Relaxed structures from a DFT study of these cases:
- dichlorobis(cyclopentadienyl)hafnium adsorbed on amorphous WO3 with 4.1 OH per nm² (a model of tungsten's native oxide)
- the reaction HfCp2Cl2 → Hf(C5H5)2Cl* + Cl* (HfCp2Cl2 = dichlorobis(cyclopentadienyl)hafnium) on amorphous WO3 with 4.1 OH per nm² (a model of tungsten's native oxide)
- the reaction O-H* + HfCp2Cl2 → O-Hf(C5H5)2Cl* + HCl (HfCp2Cl2 = dichlorobis(cyclopentadienyl)hafnium) on amorphous WO3 with 4.1 OH per nm² (a model of tungsten's native oxide)
- the reaction O-H* + HfCp2Cl2 → O-Hf(C5H5)Cl2* + CpH (HfCp2Cl2 = dichlorobis(cyclopentadienyl)hafnium) on amorphous WO3 with 4.1 OH per nm² (a model of tungsten's native oxide)

They can include metastable forms and reference structures, such as a clean host or a free molecule. Learned potentials proposed many of the starting structures, and made any amorphous part.

A slab (C10ClH15HfO75W24), relaxed in r2SCAN+rVV10 with the first 41 atoms held:
126
Lattice="13 0 0 -6.5 11.2583 0 0 0 32.5" pbc="T T F"
O 9.265 6.312 6
O 4.03 7.802 6.834
O 5.083 1.396 6.901
O 6.802 7.093 6.996
W 8.525 6.497 7.505
O 9.619 2.319 7.848
W 5.19 7.299 7.954
O -4.59 11.031 8.09
O 8.461 4.839 8.161
O -3.351 7.589 8.39
W 5.209 1.922 8.495
O -0.436 8.037 8.541
O 4.078 3.421 8.591
O 6.772 2.964 8.651
O 0 2.267 8.779
O 4.562 5.848 8.786
O 1.914 5.646 9.039
W 8.707 3.062 9.056
O 5.324 8.605 9.173
O 6.236 0.538 9.312
O -2.498 9.727 9.434
O 3.776 1.086 9.534
O 7.17 6.813 9.628
W -1.751 8.041 9.59
W 3.143 4.679 9.686
W -3.952 10.958 9.659
O -5.116 9.355 10.006
O -2.032 6.262 10.066
O 8.383 1.628 10.191
O 9.856 3.882 10.182
O 2.038 3.284 10.321
W 0.402 2.379 10.408
O 1.269 0.734 10.642
W 6.707 8.163 10.662
O -0.513 4.042 10.75
W 7.045 0.512 11.014
O 11.819 1.503 11.228
O 2.555 7.682 11.188
O 1.342 10.29 11.179
O 3.686 5.254 11.291
O -0.996 8.367 11.286
O 5.704 9.834 11.376
W -1.951 4.897 11.497
O 5.258 7.293 11.629
O 5.376 0.208 11.747
O -3.494 10.428 11.79
O 9.203 5.731 11.988
O 7.712 7.881 12.205
W 5.091 11.251 12.218
W 3.58 7.037 12.362
O 7.25 1.693 12.492
O -1.02 6.111 12.465
O 3.234 1.715 12.662
O 3.437 10.989 12.684
O 10.611 3.753 12.79
W 3.894 0.176 12.958
O 0.576 2.829 12.95
W -0.766 8.138 13.16
O -2.731 7.722 13.332
W 8.753 6.77 13.354
O 0.989 8.641 13.399
O 2.334 5.998 13.459
O 3.57 8.45 13.568
O -1.372 9.701 13.638
O 12.509 0.083 13.732
O 7.202 5.892 14.012
O 4.594 5.869 14.088
O 5.331 0.949 14.227
O 6.006 3.549 14.239
W 6.792 1.999 14.289
W 2.311 9.73 14.41
O 1.433 11.25 14.4
O 8.556 2.903 14.479
O -3.68 10.916 14.54
W 0.645 3.25 14.625
O 9.65 5.538 14.621
O 2.523 3.499 14.804
O -0.662 7.177 14.847
O -0.998 4.042 14.886
O 8.278 8.167 14.871
O 10.81 1.792 15.037
W 10.081 3.762 14.972
H -1.469 6.671 15.036
W 3.021 5.322 15.093
O 3.985 10.422 15.289
W 6.046 5.517 15.424
H 0.402 5.842 15.363
O 1.028 5.092 15.518
O 0.35 1.766 15.583
W -4.596 9.774 15.616
W 11.741 0.414 15.675
O 1.808 9.054 15.913
O 6.746 10.4 16.029
O 6.947 1.834 16.217
O 4.401 4.699 16.154
O 2.835 6.756 16.222
O 6.047 7.008 16.237
H 2.252 7.561 16.189
O 7.078 4.525 16.593
H 6.458 1.147 16.68
H 7.107 3.543 16.657
O 9.956 3.789 16.672
O -3.741 9.609 17.081
O 11.466 0.575 17.427
H 9.008 1.649 17.419
H 4.995 8.85 17.47
H 1.694 10.461 18.174
C 8.95 1.286 18.431
C 5.088 9.083 18.52
H 7.166 9.89 18.679
C 2.031 11.251 18.831
C 6.237 9.619 19.159
H 3.107 8.492 19.323
Hf 10.937 0.092 19.368
C 4.094 8.892 19.498
C 9.334 2.005 19.577
H 9.741 3.003 19.583
C 2.126 11.189 20.246
Cl -0.59 1.628 20.448
C 5.953 9.74 20.535
C 9.135 1.166 20.705
C 4.621 9.317 20.75
H 1.861 10.344 20.862
H 6.618 10.139 21.283
H 9.352 1.424 21.73
H 4.11 9.286 21.7

A slab (C10Cl2H16HfO75W24), relaxed in r2SCAN+rVV10 with the first 41 atoms held:
128
Lattice="13 0 0 -6.5 11.2583 0 0 0 32.5" pbc="T T F"
O 9.265 6.312 6
O 4.03 7.802 6.834
O 5.083 1.396 6.901
O 6.802 7.093 6.996
W 8.525 6.497 7.505
O 9.619 2.319 7.848
W 5.19 7.299 7.954
O -4.59 11.031 8.09
O 8.461 4.839 8.161
O -3.351 7.589 8.39
W 5.209 1.922 8.495
O -0.436 8.037 8.541
O 4.078 3.421 8.591
O 6.772 2.964 8.651
O 0 2.267 8.779
O 4.562 5.848 8.786
O 1.914 5.646 9.039
W 8.707 3.062 9.056
O 5.324 8.605 9.173
O 6.236 0.538 9.312
O -2.498 9.727 9.434
O 3.776 1.086 9.534
O 7.17 6.813 9.628
W -1.751 8.041 9.59
W 3.143 4.679 9.686
W -3.952 10.958 9.659
O -5.116 9.355 10.006
O -2.032 6.262 10.066
O 8.383 1.628 10.191
O 9.856 3.882 10.182
O 2.038 3.284 10.321
W 0.402 2.379 10.408
O 1.269 0.734 10.642
W 6.707 8.163 10.662
O -0.513 4.042 10.75
W 7.045 0.512 11.014
O 11.819 1.503 11.228
O 2.555 7.682 11.188
O 1.342 10.29 11.179
O 3.686 5.254 11.291
O -0.996 8.367 11.286
O 5.685 9.836 11.338
W -1.924 4.954 11.435
O 5.276 7.307 11.659
O 5.402 0.189 11.777
O -3.489 10.425 11.785
O 9.254 5.732 12.022
O 7.772 7.881 12.182
W 5.124 11.245 12.238
W 3.575 7.032 12.371
O 7.222 1.764 12.473
O -0.999 6.101 12.451
O 3.28 1.726 12.623
O 3.465 10.996 12.745
O 10.62 3.703 12.76
O 0.652 2.862 12.918
W 3.878 0.172 12.96
W -0.728 8.17 13.203
W 8.734 6.797 13.367
O 0.979 8.74 13.356
O 2.395 5.999 13.491
O -2.701 7.641 13.483
O 3.545 8.459 13.584
O -1.431 9.693 13.662
O 6.123 11.242 13.685
O 4.681 5.824 14.114
O 7.241 5.906 14.062
O 5.34 0.929 14.247
W 6.853 1.871 14.265
O 8.669 2.738 14.41
O 6.167 3.466 14.436
O 7.927 0.054 14.499
O 9.627 5.346 14.548
W 2.411 9.792 14.459
O -3.732 10.984 14.516
W 0.75 3.266 14.599
W 10.192 3.66 14.634
O 10.973 1.779 14.751
O 2.64 3.495 14.781
O -0.904 4.061 14.844
O 8.2 8.25 14.811
O -0.525 7.229 14.868
W 3.169 5.302 15.118
H -1.334 6.965 15.346
H 0.514 5.822 15.386
O 3.97 10.474 15.356
O 0.45 1.782 15.546
O 1.146 5.079 15.527
W 6.196 5.445 15.57
W -4.652 9.838 15.597
W 11.788 0.486 15.725
O 1.831 8.992 15.856
O 6.71 10.463 16.142
O 4.54 4.661 16.23
O 2.967 6.735 16.236
O 6.104 6.97 16.312
H 2.339 7.497 16.26
O 6.961 1.922 16.37
H 7.093 2.872 16.643
O 10.048 3.622 16.596
O 7.391 4.591 16.642
H 7.568 1.428 16.954
H 10.289 2.779 17.029
O -3.733 9.644 17.005
Cl -2.983 6.629 17.064
O 11.366 1.009 17.29
H -1.466 4.268 18.196
Hf 8.941 4.805 18.313
H 7.229 7.421 18.349
Cl 8.578 2.353 18.748
H 5.841 5.176 18.828
C 7.481 6.666 19.076
C -1.809 4.516 19.199
C 6.754 5.475 19.321
H -1.177 6.669 19.284
C -1.327 5.737 19.81
C 8.611 6.664 19.92
H -3.621 7.42 19.949
H 11.021 2.476 20.127
C -1.754 3.524 20.252
C 7.436 4.744 20.317
H 7.148 3.781 20.704
C 8.594 5.469 20.677
C -1.104 5.509 21.159
C -1.367 4.143 21.432
H 9.345 5.16 21.387
H -0.793 6.249 21.882
H -1.29 3.666 22.399
